Relaxed structures from a DFT study of these cases:
- an O vacancy with added F near the interface of amorphous SiO2 on amorphous InGaZnO4
- an O vacancy near the interface of amorphous SiO2 on amorphous InGaZnO4

They can include metastable forms and reference structures, such as a clean host or a free molecule. Learned potentials proposed many of the starting structures, and made any amorphous part.

A periodic cell (FGa20In20O149Si35Zn20, net moment 1 μB), relaxed in r2SCAN:
245
Lattice="11 0 0 0 11 0 0 0 26.3236" pbc="T T T"
Si 9.319 10.095 0.101
O 4.758 10.314 0.067
O 7.627 9.985 0.177
O 9.77 0.569 0.414
O 6.733 1.907 0.415
O 1.558 7.5 0.515
Zn 8.852 2.164 0.614
O 4.651 3.761 0.579
Zn 0.472 5.804 0.56
Ga 6.287 0.172 0.744
O 2.176 2.53 0.735
O 2.108 10.448 0.831
In 5.409 5.811 0.935
O 9.572 6.05 0.981
O 6.649 7.484 1.151
O 10.008 9.064 1.179
In 8.643 7.579 1.902
Ga 0.926 8.75 1.899
Zn 3.014 3.899 1.991
In 1.933 1.036 2.213
O 9.05 3.294 2.16
O 1.09 4.771 2.179
O 6.075 10.795 2.51
O 4.306 5.424 2.693
Zn 4.655 9.384 2.717
Ga 10.704 3.653 2.833
O 2.733 8.474 2.832
O 10.971 7.523 3.101
O 5.992 2.859 3.174
O 0.744 10.256 3.179
O 0.44 2.039 3.272
O 3.542 10.952 3.349
Zn 7.863 2.548 3.452
O 3.14 2.56 3.473
O 8.149 8.541 3.672
Ga 5.565 4.53 3.797
Zn 3.681 7.009 3.751
Zn 7.464 10.312 3.845
O 7.026 5.649 3.919
Zn 0.834 5.954 3.866
In 5.077 1.21 4.056
Ga 2.283 9.85 4.145
O 8.56 0.889 4.189
O 5.141 8.237 4.298
O 10.398 4.588 4.469
In 10.651 0.644 4.62
In 9.95 8.231 4.798
Zn 6.847 7.419 4.877
O 2.424 6.177 4.97
Ga 2.582 2.218 5.205
O 6.249 10.886 5.313
O 1.732 0.583 5.427
In 8.428 4.954 5.374
O 4.787 4.584 5.472
O 7.322 3.169 5.569
O 2.633 9.054 5.724
O 10.151 9.986 5.794
O 8.602 6.97 5.885
O 4.259 1.854 5.966
Zn 5.082 9.335 5.994
O 0.192 7.115 6.129
O 10.167 1.933 6.244
Zn 10.919 3.726 6.248
In 7.976 1.222 6.316
O 1.916 3.58 6.327
Ga 3.187 5.009 6.3
Ga 1.92 7.551 6.503
Ga 5.686 3.507 6.744
O 6.198 7.947 7.014
O 9.517 4.792 7.284
In 2.067 10.549 7.284
O 3.039 6.42 7.479
Ga 9.961 6.688 7.486
O 6.2 1.842 7.585
O 4.262 10.127 7.602
Ga 4.598 0.946 7.741
O 6.637 4.896 7.687
Zn 9.952 9.951 7.725
O 7.941 10.673 7.866
O 4.092 3.973 7.953
Ga 7.459 8.84 8.016
Zn 10.519 1.768 8.249
O 1.595 8.684 8.185
Zn 5.534 6.515 8.281
O 9.2 8.211 8.291
O 0.351 0.05 8.428
O 2.841 1.304 8.357
O 8.633 2.206 8.37
Ga 2.503 3.109 8.49
Ga 8.023 3.971 8.572
O 0.675 3.304 8.85
O 0.318 6.233 8.794
Ga 7.115 1.2 9.242
In 2.192 7.055 9.391
Ga 10.755 4.725 9.639
O 4.313 7.475 9.606
O 5.177 0.619 9.671
O 6.82 8.862 9.758
In 4.783 9.519 9.791
O 6.814 3.087 9.877
Zn 5.101 3.919 9.919
O 8.916 4.948 9.885
Zn 0.967 9.706 9.974
O 3.306 3.156 10.313
O 6.082 5.745 10.53
O 2.885 10.126 10.743
F 3.106 5.689 10.845
O 10.355 10.321 10.832
O 7.769 0.553 10.855
In 3.276 1.141 10.884
In 8.422 9.492 10.976
O 1.374 8.047 11.12
Ga 7.854 5.755 11.213
O 0.445 4.963 11.345
O 9.739 2.524 11.376
Ga 4.751 6.696 11.397
Zn 2.058 3.892 11.581
Ga 10.595 0.931 11.738
O 8.848 7.249 11.672
O 1.314 1.726 11.843
In 7.697 2.513 11.765
O 4.768 8.473 12.06
O 5.662 2.476 12.299
In 0.184 6.886 12.374
Zn 10.326 3.89 12.614
O 7.672 4.527 12.584
In 2.692 8.964 12.737
O 7.61 9.441 12.922
O 3.569 1.077 13.02
O 4.533 5.655 13.045
O 9.941 0.105 13.341
O 2.181 6.857 13.406
Si 5.071 1.505 13.503
O 2.401 4.128 13.471
Ga 5.763 9.179 13.544
O 5.912 0.113 13.604
Zn 8.513 7.823 13.59
O 10.408 8.424 13.62
Zn 7.91 0.188 13.723
O 10.194 5.541 13.668
O 1.36 10.238 13.735
In 5.982 4.167 13.875
Si 3.077 5.573 13.876
In 1.846 1.962 13.966
O 8.176 2.077 14.022
O 10.814 2.696 14.095
Si 10.815 9.925 14.082
O 6.575 7.682 14.387
O 4.061 9.211 14.506
O 5.086 2.501 14.748
Si 9.442 2.535 14.959
Si 9.727 5.451 15.213
O 8.617 6.647 15.423
O 9.064 4.016 15.527
O 6.351 5.241 15.527
O 3.414 5.612 15.463
Si 6.953 6.691 15.622
O 10.322 10.031 15.642
O 2.084 2.003 15.944
O 0.006 5.684 16.149
Si 4.036 9.685 16.075
O 9.721 1.544 16.201
O 5.368 10.584 16.257
O 2.722 10.511 16.493
O 7.88 10.764 16.458
Si 9.488 0.002 16.626
Si 3.571 5.093 16.994
O 6.61 7.369 17.042
Si 2.452 1 17.122
O 4.388 3.725 17.052
O 4.195 8.456 17.096
Si 6.494 0.175 17.233
O 6.3 1.774 17.388
O 2.072 4.916 17.61
Si 0.564 5.492 17.641
Si 4.95 2.515 17.932
Si 5.223 7.485 17.876
O 3.773 1.407 17.989
O 4.411 6.099 17.958
O 9.927 10.741 18.149
O 1.253 0.94 18.204
O 0.559 6.979 18.288
O 10.577 4.526 18.494
O 6.443 10.516 18.712
Si 10.907 0.694 19.03
O 10.055 2.049 19.283
O 5.708 8.064 19.32
O 5.342 3.078 19.409
O 2.589 8.091 19.608
Si 1.144 7.364 19.73
Si 10.33 3.556 19.765
Si 5.846 9.593 19.892
O 4.321 9.96 20.32
O 0.265 0.009 20.438
O 3.112 3.987 20.429
O 0.153 8.377 20.507
O 1.332 6.006 20.574
O 0.647 3.492 20.688
Si 4.695 3.84 20.662
O 9.105 4.097 20.7
O 5.247 5.357 20.853
Si 3.318 8.819 20.866
Si 1.769 4.552 21.097
O 6.707 9.763 21.241
Si 0.594 9.713 21.327
O 4.048 7.66 21.749
O 2.165 9.574 21.71
O 4.961 3.008 22.022
Si 5.013 6.4 22.067
Si 8.82 3.954 22.288
O 6.482 6.947 22.412
O 7.537 3.02 22.545
O 1.926 4.7 22.692
O 10.812 9.823 22.714
O 8.896 8.033 22.844
Si 6.736 10.354 22.771
O 6.058 0.822 22.861
Si 6.1 2.42 23
O 10.16 3.412 23.008
O 8.54 5.401 23.024
O 8.316 10.597 23.09
Si 7.851 6.874 23.225
O 4.376 5.56 23.327
Si 9.422 9.472 23.411
O 6.074 9.353 23.831
Si 2.923 5.065 23.896
O 5.766 2.871 24.524
Si 10.576 3.438 24.58
O 2.363 6.362 24.71
O 0.75 2.356 24.828
O 2.977 3.71 24.798
O 7.575 6.923 24.832
O 9.689 9.422 24.994
O 2.997 0.933 25.14
O 2.837 9.102 25.084
O 10.915 4.934 25.16
O 9.143 3.173 25.333
Si 2.257 2.382 25.442
In 8.711 5.269 25.64
In 6.187 8.463 25.644
Si 2.758 7.585 25.704
Si 3.158 10.486 25.912
Si 5.95 3.217 26.096
O 4.31 7.284 26.18
O 6.878 4.559 26.303

A periodic cell (FGa20In20O149Si35Zn20, charge +1), relaxed in r2SCAN:
245
Lattice="11 0 0 0 11 0 0 0 26.3236" pbc="T T T"
Si 9.318 10.108 0.103
O 4.741 10.3 0.094
O 7.626 9.995 0.197
O 9.779 0.574 0.441
O 6.724 1.907 0.414
O 1.56 7.5 0.525
Zn 8.837 2.16 0.589
O 4.654 3.772 0.571
Zn 0.478 5.806 0.55
Ga 6.27 0.176 0.743
O 2.16 2.546 0.729
O 2.081 10.452 0.834
In 5.414 5.81 0.918
O 9.577 6.042 0.988
O 6.672 7.467 1.138
O 10.011 9.065 1.167
In 8.658 7.583 1.897
Ga 0.901 8.77 1.889
Zn 2.997 3.908 1.979
O 9.015 3.292 2.133
In 1.876 1.058 2.195
O 1.063 4.782 2.191
O 6.025 10.825 2.51
O 4.279 5.45 2.667
Zn 4.587 9.433 2.693
Ga 10.65 3.686 2.825
O 2.676 8.507 2.84
O 10.919 7.552 3.104
O 5.948 2.882 3.16
O 0.688 10.29 3.177
O 0.41 2.081 3.289
O 3.486 10.976 3.349
O 3.124 2.552 3.437
Zn 7.814 2.572 3.415
O 8.115 8.572 3.646
Zn 3.644 7.03 3.712
Ga 5.524 4.551 3.787
Zn 7.407 10.337 3.836
O 6.979 5.681 3.905
Zn 0.775 5.968 3.855
In 5.007 1.251 4.05
Ga 2.223 9.894 4.147
O 8.496 0.92 4.178
O 5.089 8.277 4.27
O 10.27 4.654 4.422
In 10.587 0.678 4.609
Zn 6.794 7.464 4.815
In 9.902 8.261 4.797
O 2.361 6.26 4.945
Ga 2.491 2.256 5.161
O 6.185 10.919 5.301
O 1.653 0.615 5.44
O 4.728 4.628 5.435
In 8.326 4.991 5.401
O 7.23 3.197 5.566
O 2.603 9.133 5.732
O 10.051 10.027 5.781
O 8.533 7.025 5.889
O 4.154 1.848 5.962
O 1.747 3.698 6.024
Zn 5.006 9.383 5.977
O 10.088 1.958 6.235
Zn 10.819 3.761 6.184
O 0.156 7.194 6.151
In 7.904 1.268 6.296
Ga 3.083 4.996 6.253
Ga 1.917 7.591 6.43
Ga 5.565 3.531 6.754
O 6.079 7.972 7.004
O 9.448 4.827 7.257
In 2.002 10.626 7.309
O 3.138 6.529 7.383
Ga 9.905 6.719 7.478
O 6.109 1.87 7.587
O 4.188 10.156 7.622
O 6.541 4.909 7.684
Zn 9.862 10.007 7.707
Ga 4.513 0.984 7.764
O 3.905 4.001 7.755
O 7.828 10.668 7.836
Zn 5.235 6.439 8.042
Ga 7.38 8.805 7.998
Zn 10.495 1.84 8.236
O 1.594 8.73 8.201
O 8.564 2.219 8.345
O 9.138 8.253 8.292
O 0.269 0.077 8.437
O 2.814 1.376 8.491
Ga 7.903 3.974 8.597
Ga 2.606 3.242 8.793
O 0.224 6.289 8.781
O 0.711 3.305 8.87
Ga 7.056 1.138 9.173
In 2.158 7.052 9.319
Ga 10.784 4.739 9.621
O 5.18 0.546 9.686
O 4.293 7.309 9.704
O 6.785 8.793 9.761
In 4.758 9.452 9.758
O 6.778 3.037 9.918
O 8.928 4.862 9.882
F 2.503 5.1 9.868
Zn 0.96 9.628 9.958
O 3.49 3.07 10.545
O 7.795 0.453 10.745
O 6.241 5.648 10.83
O 2.887 10.043 10.75
In 3.293 1.041 10.895
Zn 5.276 3.825 10.886
In 8.439 9.417 10.933
O 10.404 10.203 10.911
O 1.436 7.953 11.117
Ga 8.022 5.657 11.313
O 9.851 2.385 11.381
O 0.355 4.914 11.386
Ga 4.951 6.788 11.422
In 7.832 2.363 11.62
Zn 1.968 3.808 11.584
O 8.94 7.205 11.701
Ga 10.699 0.821 11.775
O 1.386 1.658 11.87
O 4.847 8.549 12.034
O 5.866 2.544 12.422
In 0.205 6.856 12.388
Zn 10.198 3.881 12.637
O 8.052 4.309 12.623
O 4.291 5.631 12.689
In 2.726 8.881 12.752
O 7.699 9.429 12.912
O 3.668 1.157 13.038
O 10.006 0.105 13.415
O 6.017 0.115 13.523
Si 5.169 1.502 13.531
O 2.345 4.111 13.462
O 2.131 6.865 13.479
Ga 5.833 9.203 13.519
Zn 8.585 7.826 13.605
O 10.243 5.558 13.729
O 10.462 8.413 13.661
O 1.421 10.208 13.719
Zn 8.003 0.132 13.807
Si 3.07 5.55 13.793
In 1.915 1.998 13.986
O 10.869 2.718 14.114
Si 10.89 9.901 14.125
O 8.245 2.036 14.212
In 6.782 3.688 14.34
O 6.607 7.649 14.302
O 4.138 9.225 14.484
O 5.296 2.354 14.866
Si 9.588 2.514 15.059
Si 9.768 5.473 15.251
O 3.523 5.575 15.355
O 8.628 6.641 15.441
O 9.064 4.012 15.536
O 6.358 5.252 15.473
Si 6.962 6.705 15.575
O 10.422 10.024 15.692
O 2.127 2.052 15.964
Si 4.103 9.713 16.052
O 0.024 5.668 16.197
O 5.47 10.571 16.228
O 9.883 1.543 16.297
O 2.799 10.569 16.428
O 7.976 10.804 16.452
Si 9.588 10.988 16.682
Si 3.646 5.084 16.903
O 4.479 3.721 17.015
O 6.6 7.415 16.965
Si 2.507 1.023 17.121
O 4.202 8.502 17.1
Si 6.568 0.176 17.233
O 6.37 1.775 17.409
O 2.149 4.909 17.527
Si 0.647 5.478 17.663
Si 5.236 7.509 17.845
Si 5.008 2.524 17.935
O 4.456 6.107 17.875
O 3.831 1.417 17.987
O 1.311 0.91 18.2
O 9.989 10.71 18.206
O 0.64 6.967 18.297
O 10.677 4.499 18.516
O 6.507 10.497 18.698
Si 10.98 0.684 19.062
O 10.12 2.035 19.294
O 5.749 8.056 19.289
O 5.387 3.103 19.404
O 2.649 8.072 19.631
Si 1.199 7.36 19.748
Si 10.39 3.54 19.789
Si 5.893 9.58 19.88
O 4.369 9.954 20.304
O 3.143 3.995 20.411
O 0.349 0.022 20.473
O 0.212 8.387 20.513
O 1.355 5.996 20.586
O 0.693 3.471 20.728
Si 4.724 3.85 20.66
O 9.147 4.091 20.692
O 5.273 5.365 20.864
Si 3.374 8.819 20.88
Si 1.809 4.547 21.109
O 6.744 9.746 21.235
Si 0.656 9.712 21.352
O 2.226 9.571 21.732
O 4.102 7.67 21.771
O 4.978 3.007 22.014
Si 5.054 6.402 22.086
Si 8.845 3.958 22.28
O 6.524 6.951 22.416
O 7.552 3.037 22.535
O 1.978 4.704 22.699
O 10.864 9.815 22.734
O 6.093 0.823 22.838
O 8.938 8.038 22.844
Si 6.775 10.357 22.759
Si 6.122 2.421 22.988
O 10.179 3.408 23.003
O 8.578 5.406 23.019
O 8.359 10.606 23.057
Si 7.894 6.879 23.225
O 4.419 5.567 23.353
Si 9.456 9.481 23.404
O 6.119 9.37 23.838
Si 2.964 5.064 23.91
O 5.778 2.863 24.515
Si 10.587 3.435 24.575
O 2.388 6.35 24.732
O 0.76 2.353 24.819
O 3.001 3.702 24.801
O 7.612 6.928 24.832
O 9.686 9.447 24.995
O 2.828 9.101 25.093
O 3.003 0.932 25.155
O 10.923 4.929 25.163
O 9.149 3.171 25.32
Si 2.263 2.384 25.437
In 8.722 5.264 25.64
In 6.214 8.459 25.638
Si 2.764 7.586 25.717
Si 3.145 10.483 25.922
Si 5.95 3.22 26.083
O 4.32 7.303 26.197
O 6.882 4.558 26.292

A periodic cell (FGa20In20O149Si35Zn20, charge +1), relaxed in r2SCAN:
245
Lattice="11 0 0 0 11 0 0 0 26.3236" pbc="T T T"
Si 9.328 10.106 0.104
O 4.756 10.302 0.094
O 7.636 9.979 0.192
O 6.732 1.905 0.428
O 9.771 0.575 0.453
O 1.567 7.497 0.524
Zn 8.852 2.173 0.609
O 4.659 3.766 0.586
Zn 0.469 5.808 0.558
Ga 6.293 0.168 0.746
O 2.183 2.527 0.743
O 2.103 10.436 0.843
In 5.414 5.81 0.923
O 9.565 6.056 0.977
O 6.634 7.494 1.158
O 10.024 9.066 1.174
In 8.634 7.599 1.865
Ga 0.939 8.762 1.884
Zn 3.026 3.896 1.985
In 1.935 1.036 2.214
O 9.063 3.292 2.167
O 1.095 4.772 2.183
O 6.079 10.796 2.517
O 4.322 5.428 2.695
Zn 4.658 9.389 2.708
Ga 10.714 3.654 2.837
O 2.763 8.478 2.832
O 0.001 7.534 3.101
O 5.999 2.852 3.187
O 0.753 10.257 3.186
O 0.458 2.046 3.293
Zn 7.87 2.548 3.443
O 3.545 10.957 3.356
O 3.152 2.564 3.476
O 8.16 8.547 3.649
Ga 5.568 4.525 3.799
Zn 3.695 7.009 3.755
Zn 7.473 10.315 3.843
O 7.031 5.639 3.919
Zn 0.849 5.958 3.857
In 5.08 1.206 4.06
Ga 2.292 9.844 4.144
O 8.563 0.895 4.194
O 5.156 8.241 4.308
O 10.402 4.593 4.471
In 10.657 0.645 4.622
In 9.957 8.233 4.777
Zn 6.861 7.419 4.852
O 2.434 6.177 4.97
Ga 2.585 2.216 5.201
O 6.26 10.886 5.317
O 1.733 0.584 5.436
In 8.433 4.956 5.373
O 4.793 4.585 5.474
O 7.328 3.177 5.576
O 2.63 9.052 5.725
O 10.13 9.987 5.782
O 8.601 6.976 5.862
O 4.26 1.847 5.966
Zn 5.101 9.329 6.004
O 0.189 7.125 6.119
O 10.171 1.937 6.243
Zn 10.926 3.729 6.245
In 7.982 1.232 6.314
O 1.92 3.579 6.321
Ga 3.194 5.009 6.306
Ga 1.916 7.549 6.5
Ga 5.691 3.519 6.754
O 6.209 7.952 7.042
O 9.524 4.803 7.275
In 2.077 10.548 7.285
O 3.009 6.413 7.484
Ga 9.966 6.695 7.478
O 6.203 1.85 7.584
O 4.268 10.13 7.598
Ga 4.603 0.949 7.738
O 6.65 4.904 7.688
Zn 9.965 9.951 7.715
O 4.091 3.977 7.943
O 7.948 10.685 7.861
Ga 7.469 8.858 8.025
Zn 10.524 1.774 8.248
O 1.59 8.692 8.184
Zn 5.593 6.519 8.336
O 9.206 8.218 8.272
O 0.355 0.057 8.417
O 2.844 1.307 8.356
O 8.639 2.214 8.363
Ga 2.509 3.113 8.48
Ga 8.026 3.974 8.577
O 0.682 3.317 8.838
O 0.319 6.246 8.787
Ga 7.122 1.206 9.236
In 2.196 7.065 9.387
Ga 10.759 4.737 9.632
O 4.317 7.487 9.601
O 5.177 0.622 9.665
O 6.831 8.876 9.767
In 4.793 9.526 9.802
O 6.824 3.089 9.877
O 8.921 4.964 9.874
Zn 5.108 3.888 9.981
Zn 0.959 9.705 9.975
O 3.303 3.157 10.306
O 6.082 5.756 10.507
O 2.884 10.126 10.729
O 7.767 0.554 10.843
F 3.11 5.69 10.825
O 10.349 10.331 10.821
In 3.259 1.141 10.872
In 8.419 9.506 11.013
O 1.38 8.05 11.114
Ga 7.857 5.761 11.209
O 0.447 4.971 11.336
O 9.735 2.53 11.361
Ga 4.749 6.702 11.393
Zn 2.049 3.888 11.576
Ga 10.588 0.939 11.739
O 8.828 7.266 11.666
O 1.309 1.732 11.825
In 7.699 2.497 11.777
O 4.773 8.483 12.048
O 5.652 2.488 12.272
In 0.205 6.888 12.384
Zn 10.316 3.901 12.603
O 7.67 4.527 12.568
In 2.699 8.972 12.741
O 3.562 1.085 12.998
O 4.539 5.652 13.024
O 7.62 9.452 12.958
O 9.931 0.109 13.332
O 2.196 6.862 13.394
Si 5.065 1.513 13.479
O 2.403 4.132 13.457
Ga 5.764 9.182 13.547
O 5.906 0.122 13.577
Zn 8.517 7.818 13.597
O 10.414 8.431 13.601
O 10.194 5.551 13.658
O 1.357 10.251 13.711
Zn 7.899 0.184 13.813
In 5.991 4.171 13.878
Si 3.087 5.572 13.867
In 1.845 1.968 13.963
O 8.175 2.085 14.017
O 10.813 2.7 14.072
Si 10.815 9.932 14.071
O 6.557 7.664 14.364
O 4.06 9.216 14.495
O 5.084 2.505 14.726
Si 9.448 2.546 14.95
Si 9.731 5.463 15.208
O 3.429 5.608 15.448
O 8.614 6.658 15.405
O 9.07 4.026 15.512
O 6.362 5.236 15.529
Si 6.948 6.694 15.613
O 10.325 10.036 15.629
O 2.083 2.012 15.935
O 0.005 5.699 16.145
Si 4.035 9.691 16.069
O 9.733 1.552 16.185
O 5.375 10.581 16.238
O 7.882 10.784 16.414
O 2.722 10.521 16.474
Si 9.493 0.011 16.615
O 4.393 3.724 17.042
Si 3.575 5.093 16.986
O 6.605 7.383 17.025
Si 2.448 1.006 17.115
O 4.191 8.462 17.09
Si 6.497 0.177 17.219
O 6.296 1.773 17.378
O 2.074 4.918 17.59
Si 0.568 5.498 17.638
Si 4.949 2.517 17.931
O 4.415 6.102 17.944
Si 5.221 7.491 17.87
O 3.77 1.409 17.982
O 9.913 10.752 18.14
O 1.243 0.94 18.188
O 0.572 6.983 18.287
O 10.58 4.533 18.49
O 6.46 10.508 18.692
Si 10.9 0.702 19.024
O 10.053 2.058 19.278
O 5.713 8.066 19.311
O 5.343 3.08 19.406
O 2.6 8.092 19.607
Si 1.155 7.366 19.73
Si 10.331 3.564 19.763
Si 5.856 9.596 19.881
O 4.331 9.967 20.305
O 0.26 0.012 20.428
O 3.115 3.984 20.43
O 0.163 8.379 20.506
O 1.342 6.009 20.575
O 0.649 3.495 20.686
Si 4.699 3.846 20.66
O 9.111 4.111 20.706
O 5.244 5.365 20.85
Si 3.328 8.831 20.86
Si 1.772 4.552 21.096
O 6.711 9.768 21.235
Si 0.601 9.72 21.32
O 2.174 9.59 21.7
O 4.059 7.675 21.751
O 4.971 3.021 22.024
Si 5.014 6.408 22.065
Si 8.829 3.961 22.292
O 6.487 6.947 22.416
O 7.547 3.027 22.555
O 1.929 4.693 22.695
O 10.82 9.828 22.709
Si 6.74 10.361 22.764
O 6.062 0.828 22.858
O 8.902 8.037 22.859
Si 6.108 2.426 22.999
O 10.17 3.418 23.012
O 8.547 5.404 23.049
O 8.32 10.602 23.085
Si 7.853 6.88 23.231
O 4.376 5.569 23.328
Si 9.43 9.483 23.407
O 6.075 9.366 23.832
Si 2.928 5.061 23.894
O 5.773 2.87 24.529
Si 10.583 3.436 24.582
O 2.362 6.352 24.72
O 0.753 2.353 24.84
O 2.984 3.707 24.804
O 7.571 6.93 24.841
O 9.699 9.45 24.994
O 2.839 9.097 25.092
O 3.002 0.927 25.159
O 10.918 4.93 25.171
O 9.146 3.172 25.331
Si 2.263 2.38 25.445
In 8.716 5.269 25.622
In 6.184 8.465 25.633
Si 2.761 7.578 25.704
Si 3.158 10.478 25.921
Si 5.956 3.217 26.097
O 4.315 7.28 26.18
O 6.889 4.556 26.314

A periodic cell (FGa20In20O149Si35Zn20, charge +1), relaxed in r2SCAN:
245
Lattice="11 0 0 0 11 0 0 0 26.3236" pbc="T T T"
Si 9.322 10.101 0.103
O 4.749 10.303 0.087
O 7.629 9.984 0.189
O 9.774 0.569 0.445
O 6.726 1.905 0.423
O 1.56 7.497 0.524
Zn 8.845 2.163 0.595
O 4.651 3.768 0.583
Zn 0.467 5.805 0.557
Ga 6.283 0.169 0.744
O 2.168 2.531 0.735
O 2.096 10.439 0.838
In 5.409 5.814 0.923
O 9.564 6.049 0.981
O 6.643 7.488 1.151
O 10.013 9.062 1.175
In 8.637 7.588 1.882
Ga 0.924 8.758 1.889
Zn 3.019 3.895 1.979
In 1.917 1.039 2.204
O 9.053 3.28 2.151
O 1.086 4.772 2.186
O 6.059 10.802 2.513
O 4.308 5.434 2.687
Zn 4.633 9.399 2.704
Ga 10.695 3.659 2.832
O 2.728 8.481 2.838
O 10.972 7.533 3.103
O 5.989 2.862 3.172
O 0.73 10.264 3.179
O 0.456 2.06 3.305
Zn 7.855 2.553 3.433
O 3.526 10.956 3.354
O 3.154 2.547 3.453
Zn 3.679 7.012 3.746
O 8.146 8.551 3.656
Ga 5.56 4.533 3.791
Zn 7.452 10.32 3.837
O 7.019 5.657 3.914
Zn 0.826 5.957 3.857
In 5.054 1.224 4.052
Ga 2.267 9.859 4.147
O 8.542 0.898 4.185
O 5.135 8.252 4.292
O 10.346 4.617 4.445
In 10.631 0.645 4.612
Zn 6.842 7.434 4.848
In 9.944 8.233 4.787
O 2.409 6.2 4.97
Ga 2.544 2.215 5.173
O 6.239 10.905 5.311
O 1.707 0.574 5.433
O 4.773 4.595 5.449
In 8.39 4.963 5.39
O 7.293 3.179 5.574
O 2.629 9.071 5.727
O 10.102 9.992 5.78
O 8.593 6.982 5.876
O 4.215 1.833 5.966
Zn 5.08 9.353 5.986
O 0.196 7.149 6.137
O 10.139 1.933 6.232
O 1.829 3.604 6.181
Zn 10.876 3.73 6.199
In 7.95 1.24 6.309
Ga 3.145 4.976 6.279
Ga 1.939 7.551 6.484
Ga 5.63 3.517 6.759
O 6.179 7.958 7.005
O 9.509 4.805 7.28
In 2.061 10.553 7.288
O 3.118 6.458 7.446
Ga 9.968 6.692 7.477
O 6.17 1.862 7.598
O 4.253 10.127 7.607
Ga 4.587 0.944 7.748
O 6.59 4.9 7.689
Zn 9.923 9.968 7.711
O 3.961 3.99 7.811
O 7.91 10.668 7.859
Ga 7.448 8.815 8.026
Zn 5.367 6.473 8.13
Zn 10.518 1.787 8.226
O 1.616 8.683 8.201
O 8.62 2.217 8.345
O 9.2 8.212 8.281
O 0.334 0.053 8.411
O 2.838 1.298 8.415
Ga 2.541 3.115 8.565
Ga 7.97 3.975 8.591
O 0.353 6.217 8.764
O 0.707 3.3 8.859
Ga 7.121 1.184 9.231
In 2.225 7.038 9.379
Ga 10.755 4.723 9.617
O 4.355 7.434 9.612
O 5.183 0.595 9.682
O 6.837 8.851 9.775
In 4.802 9.494 9.796
O 6.861 3.048 9.913
O 8.916 4.957 9.871
Zn 0.955 9.654 9.955
O 3.354 3.148 10.361
Zn 5.213 3.761 10.54
O 6.095 5.636 10.702
O 2.894 10.08 10.736
O 7.787 0.522 10.835
O 10.366 10.289 10.829
In 3.234 1.096 10.851
F 3.103 5.686 10.864
In 8.428 9.476 11.009
O 1.393 8.016 11.111
O 9.781 2.499 11.348
O 0.432 4.953 11.332
Ga 7.892 5.727 11.254
Ga 4.767 6.68 11.415
Zn 2.027 3.869 11.584
Ga 10.616 0.902 11.729
O 8.847 7.246 11.69
O 1.327 1.706 11.819
In 7.766 2.433 11.793
O 4.788 8.46 12.056
O 5.672 2.543 12.246
In 0.226 6.87 12.389
Zn 10.285 3.901 12.604
O 7.786 4.462 12.613
In 2.71 8.942 12.738
O 3.581 1.128 12.983
O 7.635 9.443 12.968
O 4.558 5.613 13.059
O 9.952 0.097 13.333
O 2.219 6.843 13.403
O 5.925 0.146 13.519
Si 5.084 1.536 13.455
O 2.401 4.117 13.465
Ga 5.781 9.181 13.54
Zn 8.544 7.817 13.614
O 10.441 8.421 13.611
O 10.225 5.549 13.676
O 1.382 10.242 13.71
Zn 7.917 0.158 13.846
In 6.08 4.191 13.924
Si 3.1 5.547 13.883
In 1.85 1.964 13.961
O 8.19 2.059 14.033
O 10.82 2.697 14.066
Si 10.84 9.924 14.073
O 6.581 7.671 14.389
O 4.084 9.226 14.487
O 5.152 2.516 14.707
Si 9.467 2.539 14.956
Si 9.756 5.457 15.221
O 8.644 6.658 15.422
O 9.079 4.02 15.512
O 3.427 5.595 15.466
O 6.388 5.255 15.578
Si 6.981 6.713 15.643
O 10.348 10.034 15.632
O 2.11 2.003 15.932
Si 4.061 9.693 16.063
O 9.76 1.55 16.193
O 0.032 5.678 16.155
O 5.399 10.591 16.217
O 7.902 10.787 16.408
O 2.745 10.514 16.475
Si 9.515 0.008 16.618
O 4.409 3.718 17.048
Si 3.591 5.088 17.002
Si 2.466 0.998 17.116
O 6.642 7.401 17.055
O 4.226 8.465 17.083
Si 6.513 0.177 17.215
O 6.312 1.772 17.385
O 2.095 4.915 17.621
Si 0.586 5.493 17.653
Si 4.963 2.512 17.941
O 4.44 6.104 17.946
Si 5.243 7.494 17.88
O 3.786 1.402 17.985
O 9.927 10.746 18.144
O 1.256 0.931 18.183
O 0.579 6.984 18.288
O 10.59 4.53 18.496
O 6.467 10.496 18.682
Si 10.916 0.697 19.026
O 10.067 2.053 19.274
O 5.716 8.065 19.328
O 5.352 3.076 19.415
O 2.606 8.097 19.606
Si 1.162 7.368 19.732
Si 10.337 3.559 19.767
Si 5.861 9.6 19.885
O 4.336 9.972 20.306
O 0.275 0.012 20.431
O 3.117 3.979 20.427
O 0.17 8.38 20.509
O 1.351 6.008 20.571
O 0.652 3.494 20.692
Si 4.7 3.842 20.666
O 9.11 4.101 20.699
O 5.244 5.362 20.854
Si 3.334 8.833 20.862
Si 1.778 4.552 21.097
O 6.719 9.78 21.235
Si 0.608 9.719 21.326
O 2.18 9.589 21.705
O 4.061 7.675 21.751
O 4.965 3.016 22.029
Si 5.017 6.409 22.067
Si 8.825 3.961 22.287
O 6.489 6.95 22.412
O 7.542 3.029 22.55
O 1.934 4.7 22.693
O 10.823 9.829 22.712
Si 6.745 10.364 22.768
O 6.064 0.829 22.867
O 8.903 8.04 22.853
Si 6.106 2.427 23.003
O 10.166 3.418 23.006
O 8.548 5.406 23.034
O 8.325 10.605 23.088
Si 7.856 6.88 23.226
O 4.38 5.572 23.332
Si 9.431 9.482 23.408
O 6.081 9.363 23.83
Si 2.931 5.062 23.896
O 5.771 2.878 24.53
Si 10.577 3.436 24.576
O 2.363 6.35 24.724
O 0.748 2.353 24.829
O 2.982 3.705 24.799
O 7.574 6.926 24.835
O 9.695 9.441 24.995
O 2.831 9.097 25.09
O 2.995 0.928 25.154
O 10.912 4.929 25.169
O 9.139 3.172 25.323
Si 2.255 2.381 25.439
In 8.711 5.268 25.629
In 6.188 8.463 25.634
Si 2.756 7.58 25.708
Si 3.151 10.479 25.917
Si 5.951 3.219 26.099
O 4.311 7.288 26.185
O 6.884 4.557 26.319
